Relaxed structures: Fm-3m KBr(100) on P4/nmm WO3(001)

5 cells of KBr(100) on 4 of WO3(001), with [031] along [100]; the film is strained by +2.5% and +2.5% in the plane and −0.3% along its normal. The learned potential PET-MAD placed the film on the substrate, for up to three pairs of terminations. DFT then relaxed up to 6 Å on each side of the interface, with the rest of the substrate held and the rest of the film rigid, and the same atoms of each slab alone.

The interface (30 Br, 30 K, 144 O and 48 W atoms), relaxed in r2SCAN+rVV10:
252
Lattice="10.6049 0 0 0 10.6049 0 0 0 56" pbc="T T F"
O 0 2.65 6.639
O 5.302 2.65 6.639
O 0 7.953 6.639
O 5.302 7.953 6.639
W 0.006 2.653 8.324
W 5.308 2.653 8.324
W 0.006 7.955 8.324
W 5.308 7.955 8.324
O 1.351 1.299 8.599
O 3.949 1.298 8.601
O 6.653 1.299 8.599
O 9.252 1.298 8.601
O 1.346 4.006 8.589
O 3.942 3.998 8.589
O 6.648 4.006 8.589
O 9.245 3.998 8.589
O 1.351 6.601 8.599
O 3.949 6.601 8.601
O 6.653 6.601 8.599
O 9.252 6.601 8.601
O 1.346 9.309 8.589
O 3.942 9.301 8.589
O 6.648 9.309 8.589
O 9.245 9.301 8.589
W 2.656 0.001 9.015
W 7.958 0.001 9.015
W 2.656 5.304 9.015
W 7.958 5.304 9.015
O 5.3 2.655 10.647
O 10.602 2.655 10.647
O 5.3 7.958 10.647
O 10.602 7.958 10.647
O 2.653 5.3 10.733
O 7.955 5.3 10.733
O 2.653 10.602 10.733
O 7.955 10.602 10.733
W 0 2.651 12.401
W 5.302 2.651 12.401
W 0 7.954 12.401
W 5.302 7.954 12.401
O 1.326 1.326 12.658
O 3.977 1.326 12.658
O 6.628 1.326 12.658
O 9.279 1.326 12.658
O 1.326 3.977 12.658
O 3.977 3.977 12.658
O 6.628 3.977 12.658
O 9.279 3.977 12.658
O 1.326 6.628 12.658
O 3.977 6.628 12.658
O 6.628 6.628 12.658
O 9.279 6.628 12.658
O 1.326 9.279 12.658
O 3.977 9.279 12.658
O 6.628 9.279 12.658
O 9.279 9.279 12.658
W 2.651 0 12.915
W 7.954 0 12.915
W 2.651 5.302 12.915
W 7.954 5.302 12.915
O 0 2.651 14.569
O 5.302 2.651 14.569
O 0 7.954 14.569
O 5.302 7.954 14.569
O 2.651 0 14.668
O 7.954 0 14.668
O 2.651 5.302 14.668
O 7.954 5.302 14.668
W 0 2.651 16.322
W 5.302 2.651 16.322
W 0 7.954 16.322
W 5.302 7.954 16.322
O 1.326 1.326 16.578
O 3.977 1.326 16.578
O 6.628 1.326 16.578
O 9.279 1.326 16.578
O 1.326 3.977 16.578
O 3.977 3.977 16.578
O 6.628 3.977 16.578
O 9.279 3.977 16.578
O 1.326 6.628 16.578
O 3.977 6.628 16.578
O 6.628 6.628 16.578
O 9.279 6.628 16.578
O 1.326 9.279 16.578
O 3.977 9.279 16.578
O 6.628 9.279 16.578
O 9.279 9.279 16.578
W 2.651 0 16.835
W 7.954 0 16.835
W 2.651 5.302 16.835
W 7.954 5.302 16.835
O 0 2.651 18.489
O 5.302 2.651 18.489
O 0 7.954 18.489
O 5.302 7.954 18.489
O 2.651 0 18.588
O 7.954 0 18.588
O 2.651 5.302 18.588
O 7.954 5.302 18.588
W 0 2.651 20.242
W 5.302 2.651 20.242
W 0 7.954 20.242
W 5.302 7.954 20.242
O 1.326 1.326 20.499
O 3.977 1.326 20.499
O 6.628 1.326 20.499
O 9.279 1.326 20.499
O 1.326 3.977 20.499
O 3.977 3.977 20.499
O 6.628 3.977 20.499
O 9.279 3.977 20.499
O 1.326 6.628 20.499
O 3.977 6.628 20.499
O 6.628 6.628 20.499
O 9.279 6.628 20.499
O 1.326 9.279 20.499
O 3.977 9.279 20.499
O 6.628 9.279 20.499
O 9.279 9.279 20.499
W 2.651 0 20.755
W 7.954 0 20.755
W 2.651 5.302 20.755
W 7.954 5.302 20.755
O 0 2.651 22.409
O 5.302 2.651 22.409
O 0 7.954 22.409
O 5.302 7.954 22.409
O 2.651 0 22.508
O 7.954 0 22.508
O 2.651 5.302 22.508
O 7.954 5.302 22.508
W 0 2.651 24.162
W 5.302 2.651 24.162
W 0 7.954 24.162
W 5.302 7.954 24.162
O 1.326 1.326 24.419
O 3.977 1.326 24.419
O 6.628 1.326 24.419
O 9.279 1.326 24.419
O 1.326 3.977 24.419
O 3.977 3.977 24.419
O 6.628 3.977 24.419
O 9.279 3.977 24.419
O 1.326 6.628 24.419
O 3.977 6.628 24.419
O 6.628 6.628 24.419
O 9.279 6.628 24.419
O 1.326 9.279 24.419
O 3.977 9.279 24.419
O 6.628 9.279 24.419
O 9.279 9.279 24.419
W 7.955 0.002 24.704
W 2.65 5.301 24.704
W 7.952 5.304 24.704
W 2.652 10.604 24.704
O 10.602 2.653 26.346
O 0.007 7.944 26.348
O 5.3 7.957 26.346
O 7.97 0.017 26.449
O 5.308 2.642 26.356
O 2.646 5.286 26.448
O 7.931 5.315 26.449
O 2.662 10.595 26.447
W 5.31 2.623 28.08
W 10.596 2.681 28.071
W 0.009 7.924 28.072
W 5.297 7.984 28.071
O 1.309 1.348 28.421
O 9.284 3.959 28.395
O 1.299 6.628 28.447
O 4.008 6.635 28.42
O 9.284 6.659 28.444
O 6.615 9.268 28.398
O 4.022 1.325 28.497
O 6.628 1.359 28.498
O 1.294 3.945 28.541
O 3.998 3.926 28.518
O 6.581 3.963 28.518
O 1.313 9.24 28.469
O 4.004 9.246 28.537
O 9.323 9.263 28.466
O 9.327 1.359 28.573
O 6.587 6.67 28.579
W 2.613 0.007 28.752
W 2.682 5.3 28.751
W 7.925 5.316 28.752
W 7.991 10.593 28.753
O 2.515 0.058 30.439
O 8.098 5.245 30.433
O 2.711 5.431 30.436
O 7.896 10.452 30.435
Br 0.033 7.893 32.326
K 1.181 0.392 32.819
Br 2.114 3.482 32.828
K 9.501 4.782 32.805
K 3.146 6.739 32.818
K 7.535 9.024 32.804
Br 4.438 9.923 32.819
Br 8.605 1.687 32.857
K 5.35 2.559 32.913
Br 6.232 5.805 32.865
Br 1.131 0.391 36.045
Br 9.59 4.731 36.039
Br 3.185 6.79 36.047
K 0.052 7.865 35.957
Br 7.525 8.934 36.036
K 8.566 1.528 36.068
Br 5.357 2.551 36.09
K 2.151 3.591 36.057
K 6.388 5.761 36.07
K 4.326 9.952 36.055
K 1.125 0.42 39.31
Br 8.548 1.481 39.31
K 5.367 2.541 39.31
Br 2.186 3.602 39.31
K 9.609 4.662 39.31
Br 6.428 5.723 39.31
K 3.246 6.783 39.31
Br 0.065 7.844 39.31
K 7.488 8.904 39.31
Br 4.306 9.965 39.31
Br 1.125 0.42 42.572
K 8.548 1.481 42.572
Br 5.367 2.541 42.572
K 2.186 3.602 42.572
Br 9.609 4.662 42.572
K 6.428 5.723 42.572
Br 3.246 6.783 42.572
K 0.065 7.844 42.572
Br 7.488 8.904 42.572
K 4.306 9.965 42.572
K 1.138 0.43 45.84
Br 8.536 1.474 45.833
K 5.38 2.551 45.84
Br 2.173 3.595 45.833
K 9.622 4.672 45.84
Br 6.415 5.716 45.833
K 3.259 6.793 45.84
Br 0.052 7.837 45.833
K 7.501 8.914 45.84
Br 4.294 9.958 45.833
Br 1.126 0.415 49.092
K 8.55 1.479 49.089
Br 5.368 2.536 49.092
K 2.187 3.6 49.089
Br 9.61 4.657 49.092
K 6.429 5.721 49.089
Br 3.247 6.778 49.092
K 0.066 7.842 49.089
Br 7.489 8.899 49.092
K 4.308 9.963 49.089

The strained slab of Fm-3m KBr(100) alone (30 Br and 30 K atoms), relaxed in r2SCAN+rVV10:
60
Lattice="10.6049 0 0 0 10.6049 0 0 0 30.24" pbc="T T F"
K 1.15 0.371 6.983
Br 8.573 1.431 6.963
K 5.392 2.492 6.983
Br 2.21 3.553 6.963
K 9.634 4.613 6.983
Br 6.452 5.673 6.963
K 3.271 6.734 6.983
Br 0.089 7.795 6.963
K 7.513 8.855 6.983
Br 4.331 9.915 6.963
Br 1.149 0.371 10.237
K 8.573 1.432 10.228
Br 5.391 2.493 10.237
K 2.21 3.553 10.228
Br 9.633 4.614 10.237
K 6.452 5.674 10.228
Br 3.27 6.734 10.237
K 0.089 7.795 10.228
Br 7.512 8.855 10.237
K 4.331 9.916 10.228
K 1.149 0.373 13.495
Br 8.572 1.434 13.495
K 5.391 2.494 13.495
Br 2.209 3.555 13.495
K 9.632 4.615 13.495
Br 6.451 5.676 13.495
K 3.269 6.736 13.495
Br 0.088 7.797 13.495
K 7.511 8.857 13.495
Br 4.33 9.918 13.495
Br 1.149 0.373 16.757
K 8.572 1.434 16.757
Br 5.391 2.494 16.757
K 2.209 3.555 16.757
Br 9.632 4.615 16.757
K 6.451 5.676 16.757
Br 3.269 6.736 16.757
K 0.088 7.797 16.757
Br 7.511 8.857 16.757
K 4.33 9.918 16.757
K 1.161 0.383 20.026
Br 8.559 1.428 20.018
K 5.404 2.504 20.026
Br 2.196 3.549 20.018
K 9.646 4.625 20.026
Br 6.438 5.67 20.018
K 3.283 6.746 20.026
Br 0.075 7.791 20.018
K 7.524 8.867 20.026
Br 4.317 9.912 20.018
Br 1.149 0.368 23.277
K 8.573 1.433 23.274
Br 5.391 2.489 23.277
K 2.21 3.554 23.274
Br 9.633 4.61 23.277
K 6.452 5.675 23.274
Br 3.271 6.731 23.277
K 0.089 7.795 23.274
Br 7.512 8.852 23.277
K 4.331 9.916 23.274
